Relaxed crystal structures

Ga2O3 (Pbcn), relaxed in r2SCAN:
{"group": "Pbcn", "cell": {"a": 7.35, "b": 4.996, "c": 5.11}, "sites": [["Ga", "8d", 0.1138, 0.7527, 0.0286], ["O", "8d", 0.8463, 0.6076, 0.1028], ["O", "4c", 0, 0.0474, 0.25]]}

MgGa2O4 (Imma), relaxed in r2SCAN:
{"group": "Imma", "cell": {"a": 5.814, "b": 5.898, "c": 8.241}, "sites": [["Ga", "4e", 0, 0.25, 0.1347], ["Ga", "4b", 0, 0, 0.5], ["Mg", "4d", 0.25, 0.25, 0.75], ["O", "8h", 0, -0.009, 0.2625], ["O", "8i", 0.264, 0.25, -0.0003]]}

CsGaO2 (Cmce), relaxed in r2SCAN:
{"group": "Cmce", "cell": {"a": 5.913, "b": 12.768, "c": 8.165}, "sites": [["Cs", "8f", 0, 0.3288, 0.0745], ["Ga", "8f", 0, 0.0483, 0.1434], ["O", "8f", 0, 0.0927, -0.0781], ["O", "8e", 0.25, 0.0986, 0.25]]}

RbGaO2 (Cmce), relaxed in r2SCAN:
{"group": "Cmce", "cell": {"a": 5.803, "b": 12.279, "c": 7.848}, "sites": [["Rb", "8f", 0, 0.324, 0.0752], ["Ga", "8f", 0, 0.0541, 0.1442], ["O", "8f", 0, 0.0941, -0.0892], ["O", "8e", 0.25, 0.1142, 0.25]]}

CsGaO2 (Immm), relaxed in r2SCAN:
{"group": "Immm", "cell": {"a": 6.282, "b": 10.703, "c": 5.123}, "sites": [["Cs", "4g", 0, 0.3178, 0], ["Ga", "4i", 0, 0, 0.2489], ["O", "4e", 0.2153, 0, 0], ["O", "4h", 0, 0.1268, 0.5]]}

CsGaO2 (C2/c), relaxed in r2SCAN:
{"group": "C2/c", "cell": {"a": 6.488, "b": 10.772, "c": 5.158, "beta": 106.71}, "sites": [["Cs", "4e", 0, 0.3443, 0.25], ["Ga", "4e", 0, -0.0043, 0.25], ["O", "8f", 0.1578, 0.0859, 0.0629]]}

KGaO2 (Cmce), relaxed in r2SCAN:
{"group": "Cmce", "cell": {"a": 5.734, "b": 12.053, "c": 7.524}, "sites": [["K", "8f", 0, 0.3206, 0.077], ["Ga", "8f", 0, 0.0591, 0.1452], ["O", "8f", 0, 0.0931, -0.1004], ["O", "8e", 0.25, 0.1265, 0.25]]}

BaGa2O4 (Cccm), relaxed in r2SCAN:
{"group": "Cccm", "cell": {"a": 5.22, "b": 9.203, "c": 9.342}, "sites": [["Ba", "4a", 0, 0, 0.25], ["Ga", "8l", 0.0012, 0.2722, 0], ["O", "8l", 0.776, 0.1064, 0], ["O", "8k", 0.25, 0.25, 0.1426]]}
